Relaxed structures from a DFT study of one Sc atom on free-standing monolayer 1H-MoSe2 with one Mo vacancy

They can include metastable forms and reference structures, such as a clean host or a free molecule. Learned potentials proposed many of the starting structures, and made any amorphous part.

A slab (Mo26ScSe54, net moment 1 μB), relaxed in r2SCAN+rVV10:
81
Lattice="14.8664 8.5831 0 -14.8664 8.5831 0 0 0 17" pbc="T T F"
Se -0.001 2.028 6.821
Se -8.236 4.754 6.841
Se -4.947 4.765 6.839
Se -1.662 4.83 6.826
Se 1.659 4.83 6.826
Se 4.945 4.766 6.84
Se 8.234 4.754 6.842
Se -13.111 7.569 6.822
Se -9.854 7.605 6.826
Se -6.593 7.621 6.838
Se -3.305 7.646 6.838
Se 3.303 7.647 6.838
Se 6.591 7.621 6.838
Se 9.852 7.606 6.826
Se 13.109 7.569 6.821
Se -0.001 7.657 6.841
Se -8.267 10.484 6.839
Se -4.971 10.481 6.838
Se -1.656 10.5 6.839
Se 1.653 10.5 6.839
Se 4.969 10.481 6.838
Se 8.265 10.483 6.839
Se -3.354 13.313 6.826
Se 3.352 13.313 6.825
Se -3.289 1.898 6.862
Se 3.287 1.898 6.862
Se -0.001 13.369 6.862
Sc -0.001 0 8.5
Mo -4.955 2.86 8.5
Mo 4.952 2.859 8.5
Mo -1.662 2.965 8.5
Mo 1.66 2.965 8.5
Mo -9.884 5.706 8.5
Mo -6.591 5.717 8.5
Mo -3.308 5.746 8.5
Mo 3.306 5.746 8.5
Mo 6.589 5.717 8.5
Mo 9.882 5.706 8.5
Mo -0.001 5.754 8.5
Mo -11.469 8.539 8.5
Mo 11.467 8.539 8.5
Mo -8.237 8.573 8.5
Mo -4.957 8.583 8.5
Mo -1.657 8.6 8.5
Mo 1.655 8.6 8.5
Mo 4.954 8.583 8.5
Mo 8.235 8.574 8.5
Mo -6.621 11.432 8.5
Mo -3.324 11.429 8.5
Mo -0.001 11.446 8.5
Mo 3.322 11.429 8.5
Mo 6.619 11.432 8.5
Mo -1.739 14.245 8.5
Mo 1.737 14.245 8.5
Se -3.289 1.898 10.138
Se 3.287 1.898 10.138
Se -0.001 13.369 10.138
Se -0.001 2.028 10.179
Se -8.236 4.754 10.158
Se -4.947 4.766 10.16
Se -1.661 4.83 10.174
Se 1.659 4.83 10.174
Se 4.945 4.766 10.16
Se 8.234 4.754 10.159
Se -13.111 7.568 10.179
Se -9.854 7.605 10.174
Se -6.593 7.621 10.162
Se -3.305 7.646 10.162
Se 3.303 7.647 10.162
Se 6.591 7.621 10.162
Se 9.852 7.606 10.174
Se 13.109 7.569 10.179
Se -0.001 7.657 10.158
Se -8.267 10.483 10.161
Se -4.971 10.481 10.162
Se -1.655 10.499 10.161
Se 1.653 10.5 10.16
Se 4.969 10.481 10.162
Se 8.265 10.484 10.161
Se -3.354 13.313 10.174
Se 3.352 13.313 10.174
